Relaxed structures: R-3 CaPtF6(01-12) on C2/m As2Te3(001)

3 cells of CaPtF6(01-12) on 3 of As2Te3(001), with [2-201] along [1-10]; the film is strained by +4.5% and −3.7% in the plane and +0.7% along its normal. The learned potential PET-MAD placed the film on the substrate, for up to three pairs of terminations. DFT then relaxed up to 6 Å on each side of the interface, with the rest of the substrate held and the rest of the film rigid, and the same atoms of each slab alone.

The strained slab of R-3 CaPtF6(01-12) alone (15 Ca, 90 F and 15 Pt atoms), relaxed in r2SCAN+rVV10:
120
Lattice="2.0108 7.3267 0 -12.0649 0 0 0 0 32" pbc="T T F"
F -2.434 0.153 6.644
F -4.998 5.143 6.686
F -10.32 3.353 7.051
F -7.708 2.021 7.642
F -0.801 2.142 7.619
F -3.342 7.105 7.662
F -8.031 4.71 7.84
F -2.603 4.456 7.909
F -10.107 6.863 7.878
Pt -1.66 0.555 8.334
Ca -5.494 1.847 8.448
Ca -0.357 4.175 8.364
Pt -4.174 5.501 8.367
Pt -9.04 3.188 8.487
Ca -7.943 6.819 8.499
F -3.255 1.582 8.762
F -5.736 6.594 8.821
F -0.487 6.287 9.046
F -10.033 1.637 9.099
F -5.057 3.921 9.071
F -10.33 4.327 9.36
F -7.837 3.053 10.031
F -0.807 0.902 10.091
F -3.357 5.819 10.134
F -5.735 1.257 10.546
F -0.97 3.736 10.499
F -8.398 6.131 10.536
F -8.555 0.512 11.544
F -3.836 2.946 11.573
F 0.861 5.412 11.62
F -3.348 0.291 11.681
F -10.692 2.746 11.701
F -6.024 5.184 11.672
Ca -1.128 0.223 12.2
Pt -4.815 1.418 12.247
Ca -8.472 2.644 12.22
Pt -0.119 3.868 12.243
Ca -3.783 5.087 12.197
Pt -7.499 6.305 12.248
F -10.974 0.116 12.817
F -6.282 2.559 12.817
F -1.59 5.001 12.817
F -1.061 2.317 12.926
F -8.434 4.759 12.926
F -3.742 7.201 12.926
F -3.962 1.553 13.971
F 0.73 3.995 13.971
F -6.643 6.437 13.971
F -9.053 1.95 14.301
F -4.361 4.392 14.301
F 0.331 6.834 14.301
F 0.11 1.185 15.345
F -7.263 3.627 15.345
F -2.571 6.07 15.345
F -6.729 0.944 15.456
F -2.037 3.386 15.456
F -9.41 5.828 15.456
Ca -4.507 0.858 16.041
Pt -8.195 2.079 16.041
Ca 0.185 3.301 16.041
Pt -3.503 4.522 16.041
Ca -7.188 5.743 16.041
Pt 1.189 6.964 16.041
F -2.286 0.774 16.626
F -9.659 3.216 16.626
F -4.968 5.659 16.626
F -9.13 0.532 16.736
F -4.438 2.975 16.736
F 0.254 5.417 16.736
F -7.339 2.21 17.78
F -2.647 4.653 17.78
F -10.02 7.095 17.78
F -5.057 0.165 18.111
F -0.365 2.608 18.111
F -7.738 5.05 18.111
F -3.268 1.843 19.154
F -10.641 4.285 19.154
F -5.949 6.727 19.154
F -10.106 1.601 19.265
F -5.414 4.044 19.265
F -0.722 6.486 19.265
Pt -4.199 0.295 19.85
Ca -7.884 1.516 19.851
Pt 0.493 2.737 19.85
Ca -3.192 3.958 19.851
Pt -6.88 5.179 19.85
Ca 1.5 6.401 19.851
F -5.682 1.406 20.437
F -0.99 3.848 20.437
F -8.363 6.291 20.437
F -0.463 1.199 20.544
F -7.836 3.642 20.544
F -3.144 6.084 20.544
F -3.289 0.46 21.558
F -10.662 2.903 21.558
F -5.97 5.345 21.558
F -8.414 0.878 21.97
F -3.722 3.32 21.97
F 0.97 5.762 21.97
F -11.257 0.14 23.082
F -6.565 2.582 23.082
F -1.873 5.025 23.082
F -1.331 2.356 23.158
F -8.704 4.798 23.158
F -4.013 7.24 23.158
Ca -11.179 2.295 23.6
Ca -6.487 4.737 23.6
Ca -1.795 7.179 23.6
Pt -7.515 1.023 23.725
Pt -2.823 3.465 23.725
Pt -10.196 5.907 23.725
F -9.02 2.123 24.293
F -4.328 4.566 24.293
F 0.364 7.008 24.293
F -3.78 1.912 24.384
F 0.912 4.354 24.384
F -6.461 6.796 24.384
F -6.617 1.197 25.397
F -1.926 3.639 25.397
F -9.299 6.081 25.397
